Relaxed structures from a DFT study of Ta at the Σ3 (112)[1-10] symmetric tilt grain boundary in bcc Mo

They can include metastable forms and reference structures, such as a clean host or a free molecule. Learned potentials proposed many of the starting structures, and made any amorphous part.

A periodic cell (Mo119Ta), relaxed in r2SCAN with the first 18 atoms held:
120
Lattice="8.9117 0 0 4.4559 8.186 0 0 0 25.8702" pbc="T T T"
Mo 2.228 0.467 0
Mo 6.684 0.467 0
Mo 2.228 3.196 0
Mo 6.684 3.196 0
Mo 6.684 5.924 0
Mo 11.14 5.924 0
Mo 4.456 2.271 1.358
Mo 8.912 2.271 1.358
Mo 4.456 5 1.358
Mo 8.912 5 1.358
Mo 4.456 7.728 1.358
Mo 8.912 7.728 1.358
Mo 4.456 2.271 24.513
Mo 8.912 2.271 24.513
Mo 4.456 5 24.513
Mo 8.912 5 24.513
Mo 4.456 7.728 24.513
Mo 8.912 7.728 24.513
Mo 2.227 1.371 2.61
Mo 6.683 1.371 2.61
Mo 6.682 4.1 2.61
Mo 11.139 4.1 2.61
Mo 6.683 6.829 2.61
Mo 11.139 6.829 2.61
Mo 4.453 0.447 3.895
Mo 8.909 0.447 3.895
Mo 4.453 3.175 3.895
Mo 8.909 3.175 3.895
Mo 4.453 5.903 3.894
Mo 8.909 5.903 3.894
Mo 2.223 2.269 5.175
Mo 6.679 2.27 5.175
Mo 6.679 4.998 5.175
Mo 11.135 4.999 5.174
Mo 6.679 7.725 5.174
Mo 11.135 7.726 5.175
Mo 4.451 1.363 6.464
Mo 8.908 1.363 6.464
Mo 4.451 4.092 6.464
Mo 8.908 4.092 6.463
Mo 4.452 6.823 6.463
Mo 8.907 6.823 6.463
Mo 2.224 0.459 7.758
Mo 6.68 0.457 7.753
Mo 2.224 3.188 7.75
Mo 6.679 3.186 7.754
Mo 6.68 5.913 7.756
Mo 11.136 5.913 7.753
Mo 4.454 2.28 9.032
Mo 8.902 2.28 9.032
Mo 4.447 5.012 9.029
Mo 8.908 5.012 9.029
Mo 4.447 7.735 9.034
Mo 8.909 7.735 9.034
Mo 2.22 1.348 10.304
Mo 6.676 1.349 10.32
Mo 6.676 4.081 10.325
Mo 11.132 4.081 10.32
Mo 6.676 6.805 10.319
Mo 11.132 6.812 10.317
Mo 4.446 0.453 11.574
Mo 8.903 0.453 11.574
Mo 4.463 3.193 11.564
Mo 8.886 3.194 11.564
Mo 4.445 5.914 11.574
Mo 8.904 5.914 11.575
Ta 2.218 2.248 12.937
Mo 6.673 2.256 12.938
Mo 6.673 4.987 12.938
Mo 11.129 5.015 12.938
Mo 6.673 7.678 12.938
Mo 11.129 7.722 12.938
Mo 4.445 0.447 14.298
Mo 8.902 0.447 14.298
Mo 4.462 3.188 14.308
Mo 8.885 3.188 14.307
Mo 4.444 5.909 14.297
Mo 8.903 5.909 14.297
Mo 6.675 4.078 15.548
Mo 2.218 1.345 15.569
Mo 6.675 1.346 15.553
Mo 2.219 4.078 15.553
Mo 6.675 6.802 15.555
Mo 11.131 6.809 15.556
Mo 4.453 2.277 16.841
Mo 8.901 2.277 16.841
Mo 4.447 5.009 16.844
Mo 8.907 5.008 16.844
Mo 4.446 7.731 16.839
Mo 8.908 7.731 16.838
Mo 2.223 0.455 18.114
Mo 6.678 0.453 18.119
Mo 2.222 3.184 18.122
Mo 6.678 3.182 18.118
Mo 6.678 5.909 18.116
Mo 11.134 5.909 18.119
Mo 4.45 1.36 19.408
Mo 8.907 1.361 19.408
Mo 4.45 4.089 19.408
Mo 8.907 4.089 19.408
Mo 4.452 6.82 19.409
Mo 8.906 6.82 19.408
Mo 2.223 2.268 20.697
Mo 6.679 2.269 20.698
Mo 6.679 4.997 20.698
Mo 11.135 4.998 20.698
Mo 6.679 7.724 20.699
Mo 11.135 7.725 20.697
Mo 4.452 0.445 21.976
Mo 8.908 0.445 21.976
Mo 4.452 3.174 21.976
Mo 8.908 3.174 21.976
Mo 4.452 5.901 21.977
Mo 8.908 5.902 21.977
Mo 2.227 1.37 23.262
Mo 6.683 1.37 23.261
Mo 6.683 4.098 23.262
Mo 11.139 4.098 23.261
Mo 6.683 6.828 23.261
Mo 11.139 6.827 23.262

A periodic cell (Mo119Ta), relaxed in r2SCAN with the first 18 atoms held:
120
Lattice="8.9117 0 0 4.4559 8.186 0 0 0 25.8702" pbc="T T T"
Mo 2.228 0.467 0
Mo 6.684 0.467 0
Mo 2.228 3.196 0
Mo 6.684 3.196 0
Mo 6.684 5.924 0
Mo 11.14 5.924 0
Mo 4.456 2.271 1.358
Mo 8.912 2.271 1.358
Mo 4.456 5 1.358
Mo 8.912 5 1.358
Mo 4.456 7.728 1.358
Mo 8.912 7.728 1.358
Mo 4.456 2.271 24.513
Mo 8.912 2.271 24.513
Mo 4.456 5 24.513
Mo 8.912 5 24.513
Mo 4.456 7.728 24.513
Mo 8.912 7.728 24.513
Mo 2.227 1.369 2.611
Mo 6.683 1.37 2.61
Mo 6.683 4.098 2.61
Mo 11.138 4.099 2.61
Mo 6.683 6.826 2.609
Mo 11.138 6.827 2.61
Mo 4.452 0.443 3.896
Mo 8.909 0.443 3.896
Mo 4.452 3.171 3.894
Mo 8.909 3.172 3.894
Mo 4.453 5.902 3.895
Mo 8.909 5.902 3.895
Mo 2.223 2.267 5.171
Mo 6.679 2.264 5.177
Mo 6.679 4.992 5.177
Mo 11.135 4.993 5.174
Mo 6.679 7.723 5.177
Mo 11.135 7.721 5.175
Mo 4.455 1.357 6.463
Mo 8.903 1.357 6.463
Mo 4.449 4.088 6.462
Mo 8.909 4.088 6.462
Mo 4.449 6.812 6.465
Mo 8.909 6.812 6.465
Mo 2.223 0.444 7.736
Mo 6.679 0.443 7.754
Mo 2.223 3.178 7.755
Mo 6.679 3.177 7.759
Mo 6.679 5.902 7.755
Mo 11.135 5.907 7.752
Mo 4.467 2.277 9.027
Mo 8.887 2.277 9.027
Mo 4.451 5 9.035
Mo 8.904 5 9.035
Mo 4.447 7.726 9.039
Mo 8.907 7.726 9.038
Ta 2.219 1.342 10.33
Mo 6.675 1.345 10.325
Mo 6.676 4.079 10.328
Mo 11.132 4.092 10.322
Mo 6.676 6.782 10.324
Mo 11.131 6.793 10.318
Mo 4.469 0.434 11.592
Mo 8.879 0.435 11.591
Mo 4.449 3.178 11.582
Mo 8.9 3.178 11.582
Mo 4.445 5.901 11.582
Mo 8.903 5.901 11.582
Mo 6.672 2.266 12.947
Mo 6.672 4.99 12.945
Mo 11.128 4.989 12.942
Mo 6.672 7.721 12.943
Mo 11.128 7.719 12.935
Mo 2.216 2.267 12.96
Mo 4.443 0.466 14.307
Mo 8.902 0.467 14.306
Mo 4.449 3.194 14.303
Mo 8.896 3.194 14.303
Mo 4.444 5.921 14.298
Mo 8.901 5.92 14.298
Mo 2.218 1.363 15.562
Mo 6.674 1.36 15.552
Mo 6.674 4.091 15.553
Mo 11.13 4.091 15.553
Mo 6.674 6.821 15.55
Mo 11.13 6.82 15.55
Mo 4.449 2.288 16.84
Mo 8.904 2.288 16.84
Mo 4.449 5.017 16.838
Mo 8.904 5.016 16.839
Mo 4.448 7.744 16.838
Mo 8.905 7.744 16.838
Mo 2.222 0.462 18.117
Mo 6.678 0.461 18.117
Mo 2.222 3.191 18.119
Mo 6.677 3.19 18.117
Mo 6.678 5.919 18.117
Mo 11.134 5.919 18.117
Mo 4.45 1.367 19.408
Mo 8.906 1.367 19.408
Mo 4.45 4.097 19.407
Mo 8.906 4.097 19.407
Mo 4.45 6.825 19.408
Mo 8.906 6.825 19.408
Mo 2.223 2.274 20.697
Mo 6.679 2.274 20.697
Mo 6.679 5.003 20.697
Mo 11.135 5.003 20.697
Mo 6.679 7.731 20.697
Mo 11.135 7.731 20.697
Mo 4.452 0.449 21.976
Mo 8.908 0.449 21.976
Mo 4.452 3.178 21.975
Mo 8.908 3.177 21.976
Mo 4.452 5.906 21.975
Mo 8.908 5.906 21.975
Mo 2.227 1.372 23.261
Mo 6.682 1.372 23.261
Mo 6.683 4.101 23.261
Mo 11.138 4.101 23.261
Mo 6.683 6.829 23.261
Mo 11.138 6.83 23.261

A periodic cell (Mo119Ta), relaxed in r2SCAN with the first 18 atoms held:
120
Lattice="8.9117 0 0 4.4559 8.186 0 0 0 25.8702" pbc="T T T"
Mo 2.228 0.467 0
Mo 6.684 0.467 0
Mo 2.228 3.196 0
Mo 6.684 3.196 0
Mo 6.684 5.924 0
Mo 11.14 5.924 0
Mo 4.456 2.271 1.358
Mo 8.912 2.271 1.358
Mo 4.456 5 1.358
Mo 8.912 5 1.358
Mo 4.456 7.728 1.358
Mo 8.912 7.728 1.358
Mo 4.456 2.271 24.513
Mo 8.912 2.271 24.513
Mo 4.456 5 24.513
Mo 8.912 5 24.513
Mo 4.456 7.728 24.513
Mo 8.912 7.728 24.513
Mo 2.227 1.373 2.61
Mo 6.683 1.373 2.61
Mo 6.683 4.101 2.609
Mo 11.138 4.101 2.609
Mo 6.682 6.831 2.61
Mo 11.139 6.831 2.61
Mo 4.453 0.45 3.894
Mo 8.909 0.45 3.897
Mo 4.453 3.179 3.895
Mo 8.909 3.179 3.894
Mo 4.453 5.906 3.894
Mo 8.909 5.906 3.895
Mo 2.223 2.273 5.174
Mo 6.679 2.273 5.174
Mo 6.679 5.004 5.175
Mo 11.135 5.004 5.175
Mo 6.679 7.73 5.176
Mo 11.135 7.73 5.176
Mo 4.451 1.368 6.465
Mo 8.907 1.371 6.46
Mo 4.451 4.096 6.466
Mo 8.907 4.097 6.463
Mo 4.451 6.829 6.468
Mo 8.907 6.827 6.463
Mo 2.227 0.464 7.752
Mo 6.676 0.464 7.752
Mo 2.222 3.195 7.75
Mo 6.681 3.195 7.75
Mo 6.681 5.918 7.754
Mo 11.133 5.918 7.754
Mo 4.45 2.285 9.039
Mo 8.906 2.288 9.038
Mo 4.45 5.013 9.035
Mo 8.906 5.021 9.029
Mo 4.449 7.736 9.019
Mo 8.906 7.74 9.033
Mo 2.235 1.371 10.312
Mo 6.661 1.371 10.311
Mo 6.675 4.092 10.32
Mo 11.133 4.092 10.32
Mo 6.674 6.821 10.325
Mo 11.133 6.82 10.326
Mo 4.447 0.47 11.58
Ta 8.903 0.485 11.601
Mo 4.447 3.203 11.576
Mo 8.902 3.238 11.568
Mo 4.447 5.903 11.578
Mo 8.902 5.924 11.566
Mo 2.223 2.254 12.95
Mo 6.668 2.255 12.949
Mo 6.674 4.986 12.944
Mo 11.127 4.986 12.944
Mo 6.701 7.711 12.951
Mo 11.1 7.711 12.951
Mo 4.445 0.438 14.304
Mo 8.901 0.431 14.344
Mo 4.445 3.17 14.293
Mo 8.901 3.155 14.289
Mo 4.445 5.902 14.296
Mo 8.901 5.891 14.295
Mo 2.224 1.344 15.558
Mo 6.668 1.344 15.558
Mo 2.218 4.072 15.553
Mo 6.675 4.071 15.552
Mo 6.679 6.793 15.561
Mo 11.126 6.793 15.561
Mo 4.449 2.268 16.837
Mo 8.905 2.272 16.843
Mo 4.449 4.996 16.837
Mo 8.905 4.992 16.838
Mo 4.449 7.726 16.839
Mo 8.905 7.722 16.841
Mo 2.222 0.447 18.12
Mo 6.678 0.447 18.12
Mo 2.222 3.175 18.119
Mo 6.678 3.175 18.119
Mo 6.677 5.904 18.118
Mo 11.135 5.904 18.118
Mo 4.45 1.355 19.408
Mo 8.906 1.355 19.407
Mo 4.451 4.084 19.407
Mo 8.906 4.085 19.408
Mo 4.45 6.811 19.41
Mo 8.906 6.811 19.407
Mo 2.223 2.265 20.698
Mo 6.679 2.265 20.698
Mo 6.679 4.992 20.699
Mo 11.135 4.992 20.699
Mo 6.679 7.722 20.698
Mo 11.135 7.722 20.699
Mo 4.452 0.442 21.976
Mo 8.908 0.442 21.977
Mo 4.452 3.171 21.976
Mo 8.908 3.17 21.976
Mo 4.452 5.899 21.976
Mo 8.908 5.9 21.977
Mo 2.227 1.369 23.262
Mo 6.682 1.369 23.261
Mo 6.683 4.098 23.261
Mo 11.138 4.097 23.261
Mo 6.683 6.826 23.261
Mo 11.138 6.826 23.261

A slab (Mo119Ta), relaxed in r2SCAN with the first 18 atoms held:
120
Lattice="8.9117 0 0 4.4559 8.186 0 0 0 37.14" pbc="T T F"
Mo 4.454 2.361 16.59
Mo 8.91 2.361 16.59
Mo 4.454 5.09 16.59
Mo 8.91 5.09 16.59
Mo 4.454 7.818 16.59
Mo 8.91 7.818 16.59
Mo 2.226 0.507 17.919
Mo 6.682 0.507 17.919
Mo 2.226 3.236 17.919
Mo 6.682 3.236 17.919
Mo 6.682 5.965 17.919
Mo 11.138 5.965 17.919
Mo 4.454 2.205 19.281
Mo 8.91 2.205 19.281
Mo 4.454 4.934 19.281
Mo 8.91 4.934 19.281
Mo 4.454 7.663 19.281
Mo 8.91 7.663 19.281
Mo 4.452 0.481 6.511
Mo 8.908 0.481 6.511
Mo 4.452 3.21 6.511
Mo 8.908 3.21 6.511
Mo 4.452 5.939 6.511
Mo 8.908 5.939 6.511
Mo 2.224 1.406 7.586
Mo 6.68 1.406 7.586
Mo 6.68 4.135 7.586
Mo 11.136 4.135 7.586
Mo 6.68 6.864 7.586
Mo 11.136 6.864 7.586
Mo 4.454 2.392 8.879
Mo 8.91 2.392 8.879
Mo 4.454 5.12 8.879
Mo 8.91 5.12 8.879
Mo 4.454 7.849 8.879
Mo 8.91 7.849 8.879
Mo 2.226 0.546 10.158
Mo 6.682 0.546 10.158
Mo 2.226 3.275 10.158
Mo 6.682 3.275 10.158
Mo 6.682 6.003 10.158
Mo 11.138 6.003 10.158
Mo 4.454 1.45 11.486
Mo 8.91 1.45 11.486
Mo 4.454 4.179 11.486
Mo 8.91 4.179 11.486
Mo 4.454 6.907 11.486
Mo 8.91 6.907 11.486
Mo 2.226 2.341 12.752
Mo 6.682 2.341 12.752
Mo 6.682 5.07 12.752
Mo 11.138 5.07 12.752
Mo 6.682 7.798 12.752
Mo 11.138 7.798 12.752
Mo 4.454 0.536 14.034
Mo 8.91 0.536 14.034
Mo 4.454 3.264 14.034
Mo 8.91 3.264 14.034
Mo 4.454 5.993 14.034
Mo 8.91 5.993 14.034
Mo 2.226 1.451 15.311
Mo 6.682 1.451 15.311
Mo 6.682 4.179 15.311
Mo 11.138 4.179 15.311
Mo 6.682 6.908 15.311
Mo 11.138 6.908 15.311
Mo 2.226 1.325 20.534
Mo 6.682 1.326 20.534
Mo 2.226 4.054 20.534
Mo 6.682 4.054 20.534
Mo 6.683 6.782 20.534
Mo 11.138 6.782 20.534
Mo 4.454 0.397 21.833
Mo 8.911 0.397 21.833
Mo 4.454 3.126 21.832
Mo 8.911 3.126 21.832
Mo 4.455 5.856 21.832
Mo 8.911 5.857 21.832
Mo 2.228 2.228 23.102
Mo 6.684 2.226 23.106
Mo 6.684 4.954 23.107
Mo 11.139 4.956 23.103
Mo 6.684 7.684 23.106
Mo 11.139 7.684 23.103
Mo 4.46 1.304 24.398
Mo 8.909 1.304 24.398
Mo 4.455 4.035 24.394
Mo 8.913 4.035 24.394
Mo 4.455 6.759 24.399
Mo 8.913 6.759 24.4
Mo 2.228 0.407 25.655
Mo 6.685 0.401 25.662
Mo 2.228 3.14 25.66
Mo 6.684 3.135 25.67
Mo 6.684 5.862 25.664
Mo 11.14 5.867 25.659
Mo 4.481 2.244 26.978
Mo 8.887 2.244 26.978
Mo 4.457 4.963 26.993
Mo 8.911 4.963 26.992
Mo 4.452 7.687 26.994
Mo 8.916 7.687 26.994
Ta 2.228 1.347 28.265
Mo 6.685 1.351 28.278
Mo 2.229 4.093 28.268
Mo 6.685 4.087 28.279
Mo 6.685 6.785 28.27
Mo 11.141 6.801 28.275
Mo 4.464 0.362 29.573
Mo 8.904 0.362 29.573
Mo 4.45 3.103 29.57
Mo 8.918 3.104 29.57
Mo 4.455 5.822 29.572
Mo 8.913 5.822 29.572
Mo 6.685 2.183 30.645
Mo 6.685 7.628 30.636
Mo 11.141 7.628 30.645
Mo 2.229 2.236 30.699
Mo 6.685 4.891 30.656
Mo 11.141 4.881 30.662

A slab (Mo119Ta), relaxed in r2SCAN with the first 18 atoms held:
120
Lattice="8.9117 0 0 4.4559 8.186 0 0 0 37.14" pbc="T T F"
Mo 4.454 2.361 16.59
Mo 8.91 2.361 16.59
Mo 4.454 5.09 16.59
Mo 8.91 5.09 16.59
Mo 4.454 7.818 16.59
Mo 8.91 7.818 16.59
Mo 2.226 0.507 17.919
Mo 6.682 0.507 17.919
Mo 2.226 3.236 17.919
Mo 6.682 3.236 17.919
Mo 6.682 5.965 17.919
Mo 11.138 5.965 17.919
Mo 4.454 2.205 19.281
Mo 8.91 2.205 19.281
Mo 4.454 4.934 19.281
Mo 8.91 4.934 19.281
Mo 4.454 7.663 19.281
Mo 8.91 7.663 19.281
Mo 4.452 0.482 6.511
Mo 8.908 0.482 6.511
Mo 4.452 3.211 6.511
Mo 8.908 3.211 6.511
Mo 4.452 5.94 6.511
Mo 8.908 5.94 6.511
Mo 2.224 1.407 7.586
Mo 6.68 1.407 7.586
Mo 6.68 4.136 7.586
Mo 11.136 4.136 7.586
Mo 6.68 6.864 7.586
Mo 11.136 6.864 7.586
Mo 4.454 2.392 8.879
Mo 8.91 2.392 8.879
Mo 4.454 5.121 8.879
Mo 8.91 5.121 8.879
Mo 4.454 7.85 8.879
Mo 8.91 7.85 8.879
Mo 2.227 0.547 10.158
Mo 6.682 0.547 10.158
Mo 2.226 3.275 10.158
Mo 6.682 3.275 10.158
Mo 6.682 6.004 10.158
Mo 11.138 6.004 10.158
Mo 4.454 1.45 11.486
Mo 8.91 1.45 11.486
Mo 4.454 4.179 11.486
Mo 8.91 4.179 11.486
Mo 4.454 6.908 11.486
Mo 8.91 6.908 11.486
Mo 2.226 2.341 12.752
Mo 6.682 2.341 12.752
Mo 6.682 5.07 12.752
Mo 11.138 5.07 12.752
Mo 6.682 7.799 12.752
Mo 11.138 7.799 12.752
Mo 4.454 0.536 14.034
Mo 8.91 0.536 14.034
Mo 4.454 3.265 14.035
Mo 8.91 3.265 14.035
Mo 4.454 5.993 14.034
Mo 8.91 5.993 14.034
Mo 2.226 1.451 15.311
Mo 6.682 1.451 15.311
Mo 6.682 4.18 15.311
Mo 11.138 4.18 15.311
Mo 6.682 6.908 15.311
Mo 11.138 6.908 15.311
Mo 2.226 1.326 20.534
Mo 6.683 1.326 20.534
Mo 2.227 4.055 20.533
Mo 6.682 4.055 20.533
Mo 6.682 6.784 20.534
Mo 11.139 6.784 20.534
Mo 4.455 0.399 21.831
Mo 8.911 0.398 21.834
Mo 4.455 3.128 21.832
Mo 8.911 3.129 21.832
Mo 4.455 5.856 21.831
Mo 8.911 5.856 21.832
Mo 2.228 2.228 23.103
Mo 6.684 2.228 23.103
Mo 6.684 4.959 23.104
Mo 11.141 4.958 23.104
Mo 6.683 7.686 23.105
Mo 11.14 7.686 23.105
Mo 4.457 1.306 24.398
Mo 8.913 1.308 24.395
Mo 4.457 4.035 24.399
Mo 8.913 4.034 24.396
Mo 4.457 6.765 24.404
Mo 8.913 6.763 24.396
Mo 2.232 0.411 25.66
Mo 6.682 0.411 25.66
Mo 2.228 3.14 25.659
Mo 6.686 3.14 25.659
Mo 6.688 5.866 25.663
Mo 11.138 5.866 25.662
Mo 4.457 2.238 26.99
Mo 8.913 2.234 26.99
Mo 4.457 4.963 26.99
Mo 8.913 4.965 26.985
Mo 4.457 7.688 26.976
Mo 8.913 7.69 26.983
Mo 2.232 1.354 28.264
Mo 6.684 1.354 28.264
Mo 2.232 4.082 28.265
Mo 6.684 4.082 28.265
Mo 6.686 6.812 28.272
Mo 11.141 6.812 28.272
Mo 4.458 0.37 29.546
Ta 8.913 0.385 29.606
Mo 4.458 3.111 29.555
Mo 8.914 3.133 29.562
Mo 4.458 5.826 29.564
Mo 8.913 5.807 29.553
Mo 2.242 2.178 30.635
Mo 6.675 2.179 30.635
Mo 6.689 4.909 30.644
Mo 11.14 4.909 30.644
Mo 6.764 7.606 30.662
Mo 11.064 7.604 30.661

A slab (Mo119Ta), relaxed in r2SCAN with the first 18 atoms held:
120
Lattice="8.9117 0 0 4.4559 8.186 0 0 0 37.14" pbc="T T F"
Mo 4.454 2.361 16.59
Mo 8.91 2.361 16.59
Mo 4.454 5.09 16.59
Mo 8.91 5.09 16.59
Mo 4.454 7.818 16.59
Mo 8.91 7.818 16.59
Mo 2.226 0.507 17.919
Mo 6.682 0.507 17.919
Mo 2.226 3.236 17.919
Mo 6.682 3.236 17.919
Mo 6.682 5.965 17.919
Mo 11.138 5.965 17.919
Mo 4.454 2.205 19.281
Mo 8.91 2.205 19.281
Mo 4.454 4.934 19.281
Mo 8.91 4.934 19.281
Mo 4.454 7.663 19.281
Mo 8.91 7.663 19.281
Mo 4.452 0.483 6.511
Mo 8.908 0.483 6.511
Mo 4.452 3.211 6.511
Mo 8.908 3.211 6.511
Mo 4.452 5.94 6.511
Mo 8.908 5.94 6.511
Mo 2.224 1.407 7.585
Mo 6.68 1.407 7.585
Mo 6.68 4.136 7.585
Mo 11.136 4.136 7.585
Mo 6.68 6.864 7.585
Mo 11.136 6.864 7.585
Mo 4.454 2.393 8.879
Mo 8.91 2.393 8.879
Mo 4.454 5.121 8.879
Mo 8.91 5.121 8.879
Mo 4.454 7.85 8.879
Mo 8.91 7.85 8.879
Mo 2.227 0.547 10.158
Mo 6.682 0.547 10.158
Mo 2.226 3.275 10.158
Mo 6.682 3.276 10.158
Mo 6.682 6.004 10.158
Mo 11.138 6.004 10.158
Mo 4.454 1.45 11.486
Mo 8.91 1.45 11.486
Mo 4.454 4.179 11.486
Mo 8.91 4.179 11.486
Mo 4.454 6.908 11.486
Mo 8.91 6.908 11.486
Mo 2.226 2.341 12.752
Mo 6.682 2.341 12.752
Mo 6.682 5.07 12.752
Mo 11.138 5.07 12.752
Mo 6.682 7.799 12.752
Mo 11.138 7.799 12.752
Mo 4.454 0.536 14.034
Mo 8.91 0.536 14.034
Mo 4.454 3.265 14.034
Mo 8.91 3.265 14.034
Mo 4.454 5.993 14.034
Mo 8.91 5.993 14.034
Mo 2.226 1.451 15.311
Mo 6.682 1.451 15.311
Mo 6.682 4.18 15.311
Mo 11.138 4.18 15.311
Mo 6.682 6.909 15.311
Mo 11.138 6.908 15.311
Mo 2.226 1.326 20.533
Mo 6.682 1.326 20.534
Mo 2.226 4.054 20.534
Mo 6.682 4.054 20.533
Mo 6.682 6.784 20.534
Mo 11.138 6.784 20.534
Mo 4.455 0.4 21.832
Mo 8.911 0.4 21.832
Mo 4.455 3.127 21.832
Mo 8.911 3.127 21.832
Mo 4.455 5.856 21.831
Mo 8.911 5.855 21.831
Mo 2.228 2.228 23.105
Mo 6.684 2.228 23.103
Mo 6.684 4.958 23.103
Mo 11.139 4.958 23.103
Mo 6.683 7.684 23.102
Mo 11.139 7.684 23.104
Mo 4.455 1.306 24.399
Mo 8.913 1.306 24.399
Mo 4.456 4.033 24.397
Mo 8.912 4.033 24.397
Mo 4.456 6.765 24.398
Mo 8.912 6.766 24.398
Mo 2.229 0.413 25.668
Mo 6.684 0.41 25.66
Mo 2.228 3.141 25.658
Mo 6.684 3.138 25.663
Mo 6.684 5.868 25.662
Mo 11.14 5.865 25.663
Mo 4.459 2.236 26.984
Mo 8.909 2.236 26.984
Mo 4.453 4.966 26.983
Mo 8.914 4.966 26.983
Mo 4.453 7.69 26.987
Mo 8.915 7.69 26.987
Mo 2.228 1.345 28.25
Mo 6.685 1.346 28.264
Mo 2.229 4.069 28.279
Mo 6.684 4.082 28.266
Mo 6.685 6.804 28.263
Mo 11.14 6.813 28.266
Mo 4.476 3.107 29.544
Mo 8.893 3.108 29.543
Mo 4.445 0.379 29.563
Mo 8.923 0.378 29.564
Mo 4.452 5.83 29.553
Mo 8.917 5.83 29.553
Mo 6.685 2.155 30.64
Mo 6.685 4.902 30.632
Mo 11.14 4.915 30.637
Mo 6.685 7.611 30.641
Mo 11.141 7.654 30.637
Ta 2.228 2.155 30.73
